Relaxed crystal structures

SiO(SO3) (P3m1), relaxed in r2SCAN+rVV10:
{"group": "P3m1", "cell": {"a": 5.339, "c": 3.339}, "sites": [["Si", "1a", 0, 0, 0], ["S", "1b", "1/3", "2/3", 0.1863], ["O", "1a", 0, 0, 0.4935], ["O", "3d", 0.1872, 0.8128, 0.9611]]}

SiO(SO3) (Pmc21), relaxed in r2SCAN+rVV10:
{"group": "Pmc2_1", "cell": {"a": 5.024, "b": 7.301, "c": 4.884}, "sites": [["Si", "2a", 0, 0.1238, 0], ["O", "2a", 0, 0.0617, 0.3173], ["O", "4c", 0.2618, 0.2483, 0.9394], ["S", "2b", 0.5, 0.2127, 0.7183], ["O", "2b", 0.5, 0.3659, 0.5358]]}

SiO(SO3) (P1), relaxed in r2SCAN+rVV10:
{"group": "P1", "cell": {"a": 5.239, "b": 5.241, "c": 17.143, "alpha": 89.65, "beta": 90.84, "gamma": 120.04}, "sites": [["Si", "1a", 0.3333, 0.6667, 0.0928], ["Si", "1a", 0.6676, 0.3346, 0.0928], ["Si", "1a", 0.3234, 0.666, 0.9048], ["Si", "1a", 0.6572, 0.3328, 0.9048], ["O", "1a", 0.3259, 0.6661, -0.0015], ["O", "1a", 0.6629, 0.3342, -0.0014], ["O", "1a", 0.5009, 0.0008, 0.1241], ["O", "1a", 0.0022, 0.4946, 0.1242], ["O", "1a", 0.5083, 0.507, 0.1237], ["O", "1a", 0.5276, -0.0006, 0.8741], ["O", "1a", -0.0114, 0.5369, 0.8729], ["O", "1a", 0.4515, 0.462, 0.8738], ["S", "1a", -0.1594, 0.0157, 0.2811], ["O", "1a", 0.0324, -0.0011, 0.2249], ["O", "1a", -0.3732, -0.2558, 0.3176], ["S", "1a", 0.5211, 0.3338, 0.4379], ["O", "1a", 0.8213, 0.3924, 0.436], ["O", "1a", 0.3096, 0.1027, 0.3878], ["S", "1a", 0.1537, 0.6507, 0.5776], ["O", "1a", 0.4328, 0.8628, 0.5447], ["O", "1a", 0.1216, 0.3704, 0.6002], ["S", "1a", -0.0305, -0.0015, 0.7326], ["O", "1a", 0.234, -0.0148, 0.7192], ["O", "1a", -0.3058, -0.2493, 0.7071]]}

SiO(SO3) (C2), relaxed in r2SCAN+rVV10:
{"group": "C2", "cell": {"a": 8.541, "b": 5.081, "c": 58.096, "beta": 89.27}, "sites": [["Si", "2a", 0, 0.47, 0], ["Si", "4c", 0.2615, 0.2563, 0.0307], ["Si", "4c", 0.2296, 0.7588, 0.0612], ["Si", "4c", -0.0044, 0.4657, 0.0919], ["Si", "4c", 0.2489, 0.2265, 0.1229], ["Si", "4c", 0.8012, -0.0174, 0.167], ["Si", "4c", 0.6452, 0.4877, 0.167], ["O", "4c", 0.1338, 0.2823, 0.0105], ["O", "4c", 0.9266, 0.6573, 0.0199], ["O", "4c", 0.7839, 0.0406, 0.0425], ["O", "4c", 0.2012, 0.0416, 0.0493], ["O", "4c", 0.066, 0.6732, 0.0734], ["O", "4c", 0.8673, 0.2795, 0.08], ["O", "4c", 0.139, 0.2912, 0.1013], ["O", "4c", 0.9143, 0.6174, 0.1133], ["O", "4c", 0.7833, -0.0204, 0.1391], ["O", "4c", 0.6615, 0.5127, 0.1392], ["O", "4c", 0.678, 0.7744, 0.1781], ["O", "4c", 0.9736, 0.8839, 0.1738], ["O", "4c", 0.7709, 0.2766, 0.1762], ["S", "4c", -0.0312, 0.4378, 0.2223], ["O", "4c", 0.1174, 0.5547, 0.2279], ["O", "4c", -0.0348, 0.1565, 0.2194], ["S", "4c", 0.2868, 0.5183, 0.2697], ["O", "4c", 0.3055, 0.8007, 0.2688], ["O", "4c", 0.4205, 0.3609, 0.2634], ["S", "4c", 0.6758, 0.5065, 0.3141], ["O", "4c", 0.6642, 0.2368, 0.3216], ["O", "4c", 0.5328, 0.635, 0.3075], ["S", "4c", 0.0213, 0.4439, 0.3588], ["O", "4c", 0.0344, 0.6776, 0.3726], ["O", "4c", 0.1565, 0.2728, 0.3577], ["S", "4c", 0.3305, 0.4535, 0.4078], ["O", "4c", 0.3841, 0.6855, 0.3958], ["O", "4c", -0.0579, 0.8178, 0.4219], ["S", "4c", 0.6408, 0.4285, 0.4573], ["O", "4c", 0.6296, 0.7117, 0.456], ["O", "4c", 0.7706, 0.3061, 0.4455], ["S", "2b", 0, 0.3941, 0.5], ["O", "4c", 0.1376, 0.5443, 0.5056]]}

Si(SO4)2 (R-3), relaxed in r2SCAN+rVV10:
{"group": "R-3", "cell": {"a": 4.538, "c": 20.553}, "sites": [["Si", "3a", 0, 0, 0], ["S", "6c", 0, 0, 0.2553], ["O", "6c", 0, 0, 0.187], ["O", "18f", 0.3393, 0.0527, 0.0501]]}

SiO(SO3) (P1), relaxed in r2SCAN+rVV10:
{"group": "P1", "cell": {"a": 4.678, "b": 4.617, "c": 35.924, "alpha": 87.73, "beta": 91.91, "gamma": 119.75}, "sites": [["Si", "1a", 0.45, 0, 0], ["Si", "1a", 0.5476, 0.5326, 0.0508], ["Si", "1a", 0.0202, 0.4448, 0.1016], ["Si", "1a", 0.4784, -0.021, 0.1529], ["Si", "1a", -0.0104, 0.4633, 0.9495], ["Si", "1a", 0.5204, 0.5497, 0.8987], ["Si", "1a", 0.4192, 0.0181, 0.8469], ["O", "1a", 0.3976, 0.2925, 0.0155], ["O", "1a", 0.5956, 0.8859, 0.0356], ["O", "1a", 0.8934, 0.5743, 0.0656], ["O", "1a", 0.3076, 0.3873, 0.0863], ["O", "1a", 0.7453, 0.0995, 0.1202], ["O", "1a", 0.1393, 0.7162, 0.1337], ["O", "1a", 0.4418, 0.2912, 0.1675], ["O", "1a", 0.5954, 0.8342, 0.1886], ["O", "1a", 0.1022, 0.7131, 0.9841], ["O", "1a", 0.6992, 0.1127, 0.9654], ["O", "1a", 0.2854, 0.4189, 0.9347], ["O", "1a", 0.8707, 0.6027, 0.9138], ["O", "1a", 0.5792, 0.8972, 0.8803], ["O", "1a", 0.3519, 0.2842, 0.866], ["O", "1a", 0.0659, 0.71, 0.8324], ["O", "1a", 0.6688, 0.1615, 0.8119], ["S", "1a", 0.5966, 0.5127, 0.204], ["O", "1a", 0.9305, 0.594, 0.208], ["O", "1a", 0.3694, 0.3622, 0.233], ["S", "1a", -0.0216, 0.4823, 0.7963], ["O", "1a", 0.229, 0.3987, 0.7924], ["O", "1a", 0.8824, 0.6297, 0.7671], ["Si", "1a", 0.4, 0.3314, 0.3481], ["O", "1a", 0.7448, 0.3907, 0.3765], ["O", "1a", 0.3351, 0.5976, 0.3763], ["O", "1a", 0.1301, -0.0156, 0.3763], ["O", "1a", 0.0556, 0.2721, 0.3196], ["O", "1a", 0.4651, 0.0657, 0.3198], ["O", "1a", 0.6697, 0.6781, 0.3198], ["S", "1a", 0.0711, 0.6522, 0.3921], ["O", "1a", 0.0777, 0.643, 0.4313], ["S", "1a", 0.7289, 0.0106, 0.3041], ["O", "1a", 0.7224, 0.0199, 0.2649], ["Si", "1a", 0.0968, 0.6203, 0.5354], ["O", "1a", 0.441, 0.6795, 0.5639], ["O", "1a", 0.0318, -0.1139, 0.5637], ["O", "1a", 0.8272, 0.2737, 0.5636], ["O", "1a", 0.7521, 0.5611, 0.507], ["O", "1a", 0.1618, 0.3541, 0.5071], ["O", "1a", 0.3668, -0.0327, 0.5072], ["S", "1a", 0.7679, -0.0589, 0.5795], ["O", "1a", 0.7749, -0.0679, 0.6187], ["S", "1a", 0.4257, 0.2995, 0.4914], ["O", "1a", 0.4192, 0.3086, 0.4522], ["S", "1a", 0.4928, 0.25, 0.67], ["S", "1a", 0.2696, 0.4648, 0.6983], ["S", "1a", 0.5965, 0.9596, 0.7089]]}

SiO(SO3) (P1), relaxed in r2SCAN+rVV10:
{"group": "P1", "cell": {"a": 4.697, "b": 4.802, "c": 32.346, "alpha": 90.3, "beta": 92.77, "gamma": 88.72}, "sites": [["Si", "1a", 0.326, 0.326, 0], ["Si", "1a", 0.2063, 0.8321, 0.0527], ["Si", "1a", 0.8143, 0.2051, 0.9467], ["O", "1a", 0.2641, 0.1451, 0.0402], ["O", "1a", 0.2514, 0.6441, 0.0121], ["O", "1a", 0.413, 0.7303, 0.092], ["O", "1a", 0.876, 0.8151, 0.0667], ["S", "1a", 0.7323, 0.6387, 0.1011], ["O", "1a", 0.8135, 0.7413, 0.1408], ["O", "1a", 0.7653, 0.3536, 0.0902], ["O", "1a", 0.1466, 0.2204, 0.9593], ["O", "1a", 0.6539, 0.2987, 0.9876], ["O", "1a", 0.7326, 0.4098, 0.9074], ["O", "1a", 0.7447, 0.8787, 0.9359], ["S", "1a", 0.5902, 0.7066, 0.8994], ["O", "1a", 0.68, 0.804, 0.8613], ["O", "1a", 0.2985, 0.6923, 0.9087], ["Si", "1a", 0.7371, 0.6525, 0.289], ["Si", "1a", 0.8914, 0.1487, 0.3417], ["Si", "1a", 0.2135, 0.7704, 0.2355], ["O", "1a", 0.8354, 0.8334, 0.329], ["O", "1a", 0.8094, 0.3331, 0.3014], ["O", "1a", 0.711, 0.2464, 0.3814], ["O", "1a", 0.2309, 0.1744, 0.3552], ["S", "1a", 0.3998, 0.349, 0.3898], ["O", "1a", 0.3385, 0.2522, 0.4295], ["O", "1a", 0.3695, 0.6338, 0.3786], ["O", "1a", 0.8904, 0.7455, 0.2479], ["O", "1a", 0.4016, 0.6924, 0.277], ["O", "1a", 0.2866, 0.5646, 0.197], ["O", "1a", 0.2609, 0.0952, 0.2228], ["S", "1a", 0.4109, 0.2648, 0.1884], ["O", "1a", 0.3017, 0.1858, 0.1487], ["O", "1a", 0.7069, 0.2613, 0.1993], ["Si", "1a", 0.5203, 0.3404, 0.5783], ["Si", "1a", 0.4001, 0.8476, 0.6307], ["Si", "1a", 1.0078, 0.2164, 0.5249], ["O", "1a", 0.4347, 0.1649, 0.618], ["O", "1a", 0.472, 0.6628, 0.5908], ["O", "1a", 0.6073, 0.7698, 0.6713], ["O", "1a", 1.0677, 0.8027, 0.6421], ["S", "1a", 0.9217, 0.6557, 0.6795], ["O", "1a", 1.0282, 0.7704, 0.7172], ["O", "1a", 0.9255, 0.3648, 0.6713], ["O", "1a", 0.3383, 0.2529, 0.5369], ["O", "1a", 0.8471, 0.2875, 0.5667], ["O", "1a", 0.902, 0.4191, 0.4867], ["O", "1a", 0.9593, 0.8901, 0.5118], ["S", "1a", 0.7826, 0.7215, 0.4774], ["O", "1a", 0.8703, 0.7929, 0.4378], ["O", "1a", 0.4932, 0.7354, 0.488], ["S", "1a", 0.4917, 0.102, 0.7664], ["S", "1a", 0.8265, 0.3439, 0.7902], ["S", "1a", 1.1725, 0.0898, 0.8105]]}

SiO(SO3) (P1), relaxed in r2SCAN+rVV10:
{"group": "P1", "cell": {"a": 4.68, "b": 4.663, "c": 55.302, "alpha": 90.03, "beta": 89.69, "gamma": 119.71}, "sites": [["Si", "1a", 0.45, 0, 0], ["Si", "1a", 0.5328, 0.541, 0.0329], ["Si", "1a", -0.0131, 0.4509, 0.0657], ["Si", "1a", 0.4397, -0.0046, 0.0985], ["Si", "1a", 0.5225, 0.537, 0.1314], ["Si", "1a", -0.0267, 0.4422, 0.1641], ["Si", "1a", 0.4329, -0.0246, 0.1971], ["Si", "1a", 0.5254, 0.5241, 0.2304], ["Si", "1a", 0.0007, 0.454, 0.9674], ["Si", "1a", 0.5391, 0.5242, 0.9343], ["Si", "1a", 0.447, -0.018, 0.9009], ["O", "1a", 0.3751, 0.247, 0.9137], ["O", "1a", 0.5998, 0.8626, 0.9222], ["O", "1a", 0.8869, 0.5804, 0.9441], ["O", "1a", 0.301, 0.4086, 0.9579], ["O", "1a", 0.7098, 0.1098, 0.9778], ["O", "1a", 0.1065, 0.7125, 0.9896], ["O", "1a", 0.3963, 0.2938, 0.0101], ["O", "1a", 0.5833, 0.8872, 0.023], ["O", "1a", 0.8763, 0.5924, 0.0431], ["O", "1a", 0.2792, 0.3967, 0.0556], ["O", "1a", 0.696, 0.1059, 0.0761], ["O", "1a", 0.0968, 0.7043, 0.0883], ["O", "1a", 0.3877, 0.2904, 0.1085], ["O", "1a", 0.5747, 0.8838, 0.1215], ["O", "1a", 0.8666, 0.5924, 0.1419], ["O", "1a", 0.2655, 0.3887, 0.1538], ["O", "1a", 0.6747, 0.0983, 0.1738], ["O", "1a", 0.0865, 0.6846, 0.1873], ["O", "1a", 0.3681, 0.2522, 0.2092], ["O", "1a", 0.5954, 0.8627, 0.2181], ["O", "1a", 0.8742, 0.5575, 0.2394], ["O", "1a", 0.276, 0.4173, 0.2534], ["S", "1a", 0.9644, 0.4233, 0.2634], ["O", "1a", 0.7177, 0.0905, 0.2672], ["O", "1a", 0.0572, 0.6688, 0.2812], ["O", "1a", 0.0964, 0.6754, 0.8913], ["O", "1a", 0.7054, 0.1243, 0.8783], ["S", "1a", 0.0171, 0.4386, 0.8681], ["O", "1a", 0.2702, 0.3569, 0.8659], ["O", "1a", 0.926, 0.5748, 0.849], ["S", "1a", 0.5866, 0.6266, 0.3217], ["O", "1a", 0.8478, 0.6193, 0.3349], ["O", "1a", 0.3661, 0.3341, 0.3085], ["S", "1a", 0.9295, 0.3198, 0.3781], ["O", "1a", -0.0589, 0.6012, 0.3899], ["O", "1a", 0.2265, 0.3693, 0.3664], ["S", "1a", 0.538, 0.5526, 0.4315], ["O", "1a", 1.2372, 0.2659, 0.4239], ["O", "1a", 0.7541, 0.4905, 0.4463], ["S", "1a", 0.3422, 1.0109, 0.4842], ["O", "1a", 0.5415, 0.209, 0.5038], ["O", "1a", 0.3914, 0.743, 0.4762], ["Si", "1a", 0.5221, 0.1864, 0.5783], ["O", "1a", 0.862, 0.256, 0.5967], ["O", "1a", 0.4496, 0.4559, 0.5966], ["O", "1a", 0.2497, 0.8448, 0.5966], ["O", "1a", 0.1824, 0.1167, 0.56], ["O", "1a", 0.5946, 0.9169, 0.56], ["O", "1a", 0.7945, 0.5278, 0.56], ["S", "1a", 0.1854, 0.5181, 0.6068], ["O", "1a", 0.1834, 0.5169, 0.6322], ["S", "1a", 0.8588, 0.8546, 0.5498], ["O", "1a", 0.8607, 0.8557, 0.5244], ["Si", "1a", 0.1796, 0.5142, 0.6994], ["O", "1a", 0.519, 0.5839, 0.7179], ["O", "1a", 0.107, 0.7835, 0.7178], ["O", "1a", 0.9076, 0.1733, 0.7179], ["O", "1a", 0.8395, 0.4444, 0.6812], ["O", "1a", 0.2521, 0.2441, 0.6812], ["O", "1a", 0.4525, 0.8557, 0.6812], ["S", "1a", 0.8431, 0.846, 0.728], ["O", "1a", 0.8416, 0.8447, 0.7535], ["S", "1a", 0.5162, 0.1823, 0.671], ["O", "1a", 0.518, 0.1834, 0.6456], ["S", "1a", 0.555, 0.178, 0.7865], ["S", "1a", 0.3292, 0.4011, 0.8048], ["S", "1a", 0.6533, 0.8963, 0.8116]]}

SiO(SO3) (P21), relaxed in r2SCAN+rVV10:
{"group": "P2_1", "cell": {"a": 9.108, "b": 5.264, "c": 15.754, "beta": 90.43}, "sites": [["Si", "2a", 0.0827, 0, 0.398], ["Si", "2a", 0.0848, 0.9982, 0.6023], ["Si", "2a", 0.4158, 0.9843, 0.3972], ["Si", "2a", 0.4181, 0.984, 0.602], ["S", "2a", 0.1298, 0.6467, 0.1997], ["S", "2a", 0.1379, 0.7156, 0.9589], ["S", "2a", 0.3032, 0.2765, 0.8134], ["S", "2a", 0.392, 0.1679, 0.0951], ["O", "2a", 0.0075, 0.1082, 0.0486], ["O", "2a", 0.0043, 0.2546, 0.364], ["O", "2a", 0.005, 0.2528, 0.6359], ["O", "2a", 0.0136, 0.0382, 0.8158], ["O", "2a", 0.0836, 0.9996, 0.5001], ["O", "2a", 0.2138, 0.6763, 0.0389], ["O", "2a", 0.2458, 0.4711, 0.2211], ["O", "2a", 0.2483, 0.9864, 0.3633], ["O", "2a", 0.2516, 0.9901, 0.6364], ["O", "2a", 0.2481, 0.4799, 0.7612], ["O", "2a", 0.2773, 0.2974, 0.9037], ["O", "2a", 0.4198, 0.9841, 0.1614], ["O", "2a", 0.4161, 0.9842, 0.4997], ["O", "2a", 0.4874, 0.831, 0.9277], ["O", "2a", 0.5005, 0.2327, 0.3637], ["O", "2a", 0.4967, 0.7321, 0.3636]]}

Si2O3(SO3) (C2/m), relaxed in r2SCAN+rVV10:
{"group": "C2/m", "cell": {"a": 12.718, "b": 7.154, "c": 5.296, "beta": 84.44}, "sites": [["Si", "8j", 0.0619, 0.2194, 0.2336], ["S", "4i", 0.2834, 0, 0.6229], ["O", "4g", 0, 0.2885, 0], ["O", "4h", 0, 0.2811, 0.5], ["O", "4i", 0.0837, 0, 0.2171], ["O", "4i", 0.17, 0, 0.6876], ["O", "8j", 0.1766, 0.3286, 0.2109]]}
